Relaxed structures: BiScO3/CaHf0.5Sn0.5O3 on YLuO3(001)

Each layer is strained to the substrate's lattice, and an alloy is one ordered cell. In a superlattice, the layers' middles were held while the interfaces relaxed.

Bulk BiScO3, strained in its (001) plane, started from a⁻a⁻c⁺ tilts (BiScO3), relaxed in r2SCAN:
{"group": "Pnma", "cell": {"a": 5.754, "b": 7.975, "c": 5.754}, "sites": [["Bi", "4c", 0.0344, 0.75, 0.4934], ["O", "4c", 0.032, 0.25, 0.1164], ["O", "8d", 0.1916, 0.0557, 0.6872], ["Sc", "4a", 0, 0, 0]]}

Bulk BiScO3, strained in its (001) plane, started from a⁻a⁻c⁻ tilts (BiScO3), relaxed in r2SCAN:
{"group": "C2/c", "cell": {"a": 9.779, "b": 5.754, "c": 5.754, "beta": 125.18}, "sites": [["Bi", "4e", 0, 0.2342, 0.75], ["O", "4e", 0, 0.1597, 0.25], ["O", "8f", 0.2142, 0.4346, 0.1512], ["Sc", "4d", 0.25, 0.25, 0.5]]}

A superlattice of the two layers (11 Bi, 13 Ca, 6 Hf, 72 O, 11 Sc and 7 Sn atoms), relaxed in r2SCAN:
120
Lattice="5.754 0 0 0 5.754 0 -0.0321 0 47.3779" pbc="T T T"
O 4.596 4.005 0.445
O 3.967 1.179 0.461
O 0.649 0.204 2
Bi 5.68 2.653 1.975
O 2.24 3.047 1.979
Bi 2.901 5.58 1.97
O 3.98 1.126 3.52
O 4.68 3.977 3.555
Sc 2.891 2.884 3.994
Sc -0.001 5.751 3.982
O 1.087 1.778 4.426
O 1.808 4.655 4.421
Bi 2.837 0.196 5.984
O 3.548 2.691 5.981
Bi 0.042 3.072 5.97
O 5.083 5.575 5.981
O 1.077 1.774 7.53
O 1.8 4.651 7.53
Sc 0 0 7.975
Sc 2.877 2.877 7.975
O 3.954 1.103 8.419
O 4.677 3.98 8.419
O 0.67 0.184 9.969
Bi 5.716 2.679 9.969
O 2.207 3.061 9.969
Bi 2.915 5.556 9.969
O 3.954 1.103 11.518
O 4.677 3.98 11.518
Sc 0 0 11.962
Sc 2.877 2.877 11.962
O 1.077 1.774 12.407
O 1.8 4.651 12.407
Bi 2.839 0.198 13.956
O 3.547 2.693 13.956
Bi 0.038 3.075 13.956
O 5.084 5.57 13.956
O 1.065 1.776 15.514
O 1.79 4.646 15.497
Sc -0.003 5.741 15.946
Sc 2.882 2.887 15.951
O 3.935 1.088 16.394
O 4.681 3.973 16.398
O 0.665 0.201 17.939
Bi -0.003 2.65 17.943
O 2.213 3.028 17.935
Bi 2.909 5.594 17.945
O 3.913 1.058 19.516
O 4.71 3.908 19.583
Sc 2.869 2.887 19.948
Sc -0.006 5.743 19.965
O 1.107 1.726 20.352
O 1.666 4.537 20.433
Bi 0.116 3.134 21.77
Ca 2.816 0.271 21.874
O 3.48 2.639 21.932
O 5.134 5.592 21.931
O 1.219 1.687 23.435
O 1.715 4.582 23.477
Sn 2.906 2.887 23.887
Hf 5.735 5.75 23.886
O 4.093 1.223 24.335
O 4.552 4.102 24.36
O 2.283 3.086 25.826
Ca 2.936 5.506 25.842
O 0.599 0.226 25.859
Ca 5.691 2.617 25.877
O 4.057 1.188 27.397
O 4.574 4.06 27.408
Sn -0.001 0.003 27.801
Hf 2.87 2.881 27.802
O 1.169 1.705 28.206
O 1.693 4.576 28.213
O 5.161 5.545 29.746
Ca 2.813 0.26 29.772
O 3.454 2.667 29.775
Ca 0.046 3.137 29.751
O 1.171 1.692 31.303
O 1.687 4.573 31.314
Hf -0.012 0 31.718
Sn 2.865 2.877 31.718
O 4.042 1.181 32.122
O 4.558 4.062 32.133
O 0.574 0.212 33.69
Ca 5.681 2.619 33.687
O 2.273 3.089 33.661
Ca 2.92 5.496 33.664
O 4.043 1.185 35.218
O 4.559 4.058 35.229
Sn -0.017 0 35.633
Hf 2.86 2.877 35.633
O 1.16 1.696 36.037
O 1.676 4.569 36.048
Ca 2.799 0.258 37.602
O 3.446 2.665 37.605
Ca 0.038 3.135 37.579
O 5.145 5.542 37.576
O 1.16 1.691 39.137
O 1.677 4.574 39.147
Sn 2.854 2.877 39.548
Hf -0.024 5.753 39.552
O 4.03 1.181 39.954
O 4.547 4.061 39.964
O 0.555 0.209 41.527
Ca 5.669 2.617 41.521
O 2.263 3.088 41.492
Ca 2.906 5.496 41.496
O 4.02 1.178 43.057
O 4.549 4.05 43.066
Sn 5.724 0.003 43.477
Hf 2.842 2.877 43.461
O 1.142 1.706 43.864
O 1.673 4.572 43.879
Ca 2.825 0.258 45.404
O 3.438 2.649 45.441
Ca 0.003 3.161 45.393
O 5.138 5.527 45.412
O 1.101 1.782 46.982
O 1.758 4.64 47.003
Sc 0.029 0.025 47.332
Sn 2.805 2.9 47.36
